Relaxed structures from a DFT study of the reaction H* + H* → H2(g) (recombinative desorption) at two bonded surface atoms (Ga-H and P-H) on otherwise clean In0.5Ga0.5P(110)

They can include metastable forms and reference structures, such as a clean host or a free molecule. Learned potentials proposed many of the starting structures, and made any amorphous part.

A slab (Ga15H14In15P30), relaxed in r2SCAN+rVV10 with the first 24 atoms held:
74
Lattice="12.0094 0 0 0 11.3226 0 0 0 25" pbc="T T F"
H 4.003 1.01 6
H 0 6.672 6
H 4.003 6.672 6
H 0 0.906 6.147
H 8.006 0.906 6.147
H 8.006 6.568 6.147
H 2.002 3.42 6.261
H 6.005 3.42 6.261
H 10.008 3.42 6.261
H 2.002 9.082 6.261
H 6.005 9.082 6.261
H 10.008 9.082 6.261
Ga 0 0 7.429
In 4.003 0 7.429
Ga 8.006 0 7.429
P 2.002 4.246 7.429
P 6.005 4.246 7.429
P 10.008 4.246 7.429
In 0 5.661 7.429
In 4.003 5.661 7.429
Ga 8.006 5.661 7.429
P 2.002 9.907 7.429
P 6.005 9.907 7.429
P 10.008 9.907 7.429
Ga 10.059 2.728 9.333
Ga 1.931 2.781 9.335
P 0.015 1.337 9.392
P 8.126 1.275 9.425
In 6.035 2.716 9.446
P 8.008 6.891 9.387
Ga 1.976 8.482 9.387
P 3.867 1.424 9.475
P 0.106 7.033 9.518
P 3.881 7.099 9.476
In 6.013 8.413 9.455
In 10.014 8.421 9.455
P 1.905 4.148 11.291
P 10.153 4.106 11.306
Ga 0.025 5.563 11.342
Ga 0.019 11.262 11.339
P 1.896 9.767 11.397
P 10.01 10.015 11.425
Ga 8.031 11.312 11.416
In 8.046 5.502 11.463
In 3.977 5.612 11.505
P 6.145 9.854 11.523
In 3.988 11.225 11.471
P 5.986 4.059 11.578
P 0.074 7.008 13.248
P 0.041 1.196 13.368
P 7.892 1.337 13.392
In 2.036 2.75 13.409
Ga 2.009 8.41 13.409
In 10.023 2.714 13.481
P 4.034 7.133 13.515
P 7.954 7.07 13.467
Ga 6.03 8.467 13.492
In 10.031 8.515 13.491
P 4.105 1.363 13.552
Ga 5.978 2.786 13.583
Ga 11.984 10.801 14.921
Ga 8.029 10.888 14.921
In 7.938 5.191 15.142
In 11.874 5.341 15.081
In 4.017 10.714 15.103
P 2.179 4.419 15.357
Ga 4.233 5.718 15.446
P 1.823 9.529 15.499
P 5.833 3.988 15.594
P 6.211 9.59 15.583
P 10 9.875 15.667
P 10.002 3.919 15.777
H 2.144 3.536 16.464
H 4.181 6.562 16.748
